Relaxed structures: YCu4Ga

One point defect at a time was put into YCu4Ga: Y vacancy; Y interstitial. The perfect cell has 36 atoms. Its lattice was held, and the atoms relaxed.

A neutral Y vacancy in YCu4Ga (Cmmm), 36-atom cell, relaxed in PBEsol:
{"group": "Cmmm", "cell": {"a": 8.629, "b": 15.013, "c": 8.178}, "sites": [["Cu", "4g", 0.1955, 0.5, 0], ["Cu", "4h", 0.1689, 0.5, 0.5], ["Cu", "8m", 0.25, 0.25, 0.243], ["Cu", "8p", 0.1586, 0.1561, 0], ["Cu", "8q", 0.1685, 0.1677, 0.5], ["Cu", "16r", 0.2451, 0.4152, 0.2532], ["Ga", "4l", 0, 0.5, 0.2407], ["Ga", "8n", 0, 0.1672, 0.2508], ["Y", "2d", 0, 0, 0.5], ["Y", "4i", 0, 0.3332, 0], ["Y", "4j", 0, 0.3354, 0.5]]}

A neutral Y vacancy in YCu4Ga (Cmmm), 36-atom cell, relaxed in r2SCAN:
{"group": "Cmmm", "cell": {"a": 8.69, "b": 15.117, "c": 8.213}, "sites": [["Cu", "4g", 0.1942, 0.5, 0], ["Cu", "4h", 0.1696, 0.5, 0.5], ["Cu", "8m", 0.25, 0.25, 0.243], ["Cu", "8p", 0.1572, 0.1548, 0], ["Cu", "8q", 0.1682, 0.1674, 0.5], ["Cu", "16r", 0.2451, 0.4151, 0.2529], ["Ga", "4l", 0, 0.5, 0.2418], ["Ga", "8n", 0, 0.1679, 0.2511], ["Y", "2d", 0, 0, 0.5], ["Y", "4i", 0, 0.3329, 0], ["Y", "4j", 0, 0.3356, 0.5]]}

A neutral Y interstitial in YCu4Ga (Cmmm), 36-atom cell, relaxed in PBEsol:
37
Lattice="0 0 -8.1776 0 -8.6294 0 -7.5067 -4.3147 0" pbc="T T T"
Cu -2.597 -7.202 -8.152
Cu -0.058 -2.921 -8.17
Cu -2.722 -10.098 -8.076
Y -6.61 -11.614 -6.133
Cu -4.748 -9.549 -6.133
Ga -7.309 -8.683 -6.133
Ga -2.142 -8.641 -6.133
Cu -4.079 -7.212 -6.133
Cu -6.364 -6.305 -6.133
Cu -1.679 -6.125 -6.133
Ga -4.34 -4.907 -6.133
Cu -3.499 -2.788 -6.133
Cu -1.192 -2.199 -6.133
Cu -2.722 -10.098 -4.19
Cu -4.995 -11.478 -4.05
Cu -2.597 -7.202 -4.114
Cu -5.106 -5.78 -4.068
Cu -0.137 -5.834 -4.072
Cu -0.058 -2.921 -4.096
Y -2.511 -4.314 -3.912
Y -5.157 -8.593 -3.752
Y -0.188 -0.168 -3.748
Cu -6.36 -10.844 -2.044
Cu -3.797 -10.808 -2.044
Ga -2.633 -8.668 -2.044
Cu -6.361 -6.489 -2.044
Cu -3.829 -6.475 -2.044
Cu -1.374 -6.513 -2.044
Ga -5.066 -4.338 -2.044
Ga -0.131 -4.339 -2.044
Cu -1.371 -2.19 -2.044
Y -5.157 -8.593 -0.337
Y -0.188 -0.168 -0.34
Y -2.511 -4.314 -0.177
Cu -4.995 -11.478 -0.039
Cu -5.106 -5.78 -0.021
Cu -0.137 -5.834 -0.017
